Relaxed point defects in Zn24S23 (Cm)

Each is one defect in a periodic cell, named by the atoms that it adds and removes. Nearby atoms may have rearranged, and its site needn't be the most stable one. Unless it was free, the lattice is the bulk crystal's, which may come from another functional.

One Zn vacancy (S46Zn47), relaxed in r2SCAN:
93
Lattice="0 11.3709 0 7.8008 0 -9.7732 -0.8822 0 -19.5662" pbc="T T T"
S 4.742 1.86 -26.013
S 4.763 5.673 -25.978
S 4.754 9.479 -25.959
Zn 6.088 11.37 -25.772
Zn 6.014 3.745 -25.694
Zn 6.031 7.583 -25.694
Zn 3.008 9.494 -24.433
S 6.916 11.358 -23.584
S 6.913 3.731 -23.525
S 6.876 7.607 -23.487
S 3.911 1.883 -22.334
S 3.86 5.694 -22.313
S 3.749 9.536 -22.238
Zn 5.172 3.825 -22.009
Zn 5.057 7.634 -21.989
Zn 5.2 11.325 -22.022
S 0.84 3.819 -21.099
S 0.849 7.65 -21.085
Zn 1.735 9.866 -20.886
Zn 2.323 2.158 -20.756
Zn 2.127 5.754 -20.773
Zn -0.568 11.275 -19.951
S 6.052 3.735 -19.863
S 6.046 7.617 -19.874
S 6.063 11.365 -19.87
Zn 6.957 5.672 -19.198
S 2.928 9.539 -18.773
S 3.016 1.868 -18.628
S 3.047 5.683 -18.641
Zn 4.239 7.668 -18.364
Zn 4.324 3.758 -18.283
Zn 4.331 11.328 -18.336
S -0.011 11.35 -17.594
S -0.012 3.774 -17.419
S -0.006 7.566 -17.418
Zn 1.281 9.49 -17.152
Zn 1.244 1.853 -17.103
Zn 1.293 5.668 -17.135
S 5.228 3.746 -16.163
S 5.197 7.587 -16.228
S 5.196 11.359 -16.188
Zn 6.499 5.667 -15.871
Zn 6.565 1.84 -15.804
Zn 6.513 9.487 -15.844
S 2.148 1.872 -14.986
S 2.195 5.653 -14.972
S 2.16 9.474 -15.007
Zn 3.453 7.593 -14.694
Zn 3.466 0.003 -14.636
Zn 3.521 3.712 -14.56
Zn 0.21 5.673 -13.934
S 7.371 5.653 -13.743
S 7.417 9.485 -13.709
S 7.446 1.771 -13.643
Zn 0.437 9.494 -13.482
Zn 0.487 1.827 -13.354
S 4.372 7.529 -12.566
S 4.33 11.351 -12.5
S 4.23 3.755 -12.431
Zn 5.596 1.96 -12.216
Zn 5.6 5.523 -12.223
Zn 5.653 9.468 -12.234
S 1.351 2.025 -11.289
S 1.286 9.497 -11.316
Zn 2.557 0.142 -10.987
Zn 2.926 8.017 -10.932
S 6.609 1.768 -10.12
S 6.515 5.644 -10.086
S 6.548 9.476 -10.099
Zn -0.33 1.838 -9.809
Zn 7.761 3.724 -9.769
Zn 7.778 7.542 -9.785
Zn -0.419 9.506 -9.741
S 3.458 3.756 -9.014
S 3.525 7.557 -8.828
S 3.459 11.359 -8.829
Zn 4.767 1.929 -8.637
Zn 4.752 5.539 -8.575
Zn 4.816 9.518 -8.552
S 0.442 1.88 -7.616
S 0.486 5.658 -7.632
S 0.446 9.481 -7.613
Zn 1.865 3.714 -7.425
Zn 1.742 7.599 -7.335
Zn 1.752 0.012 -7.243
S 2.602 3.773 -5.208
S 2.606 7.576 -5.191
S 2.542 11.36 -5.039
Zn 3.881 1.867 -4.924
Zn 3.884 5.668 -4.916
Zn 0.845 3.731 -3.705
Zn 0.852 7.549 -3.656
Zn 1.002 11.277 -3.173
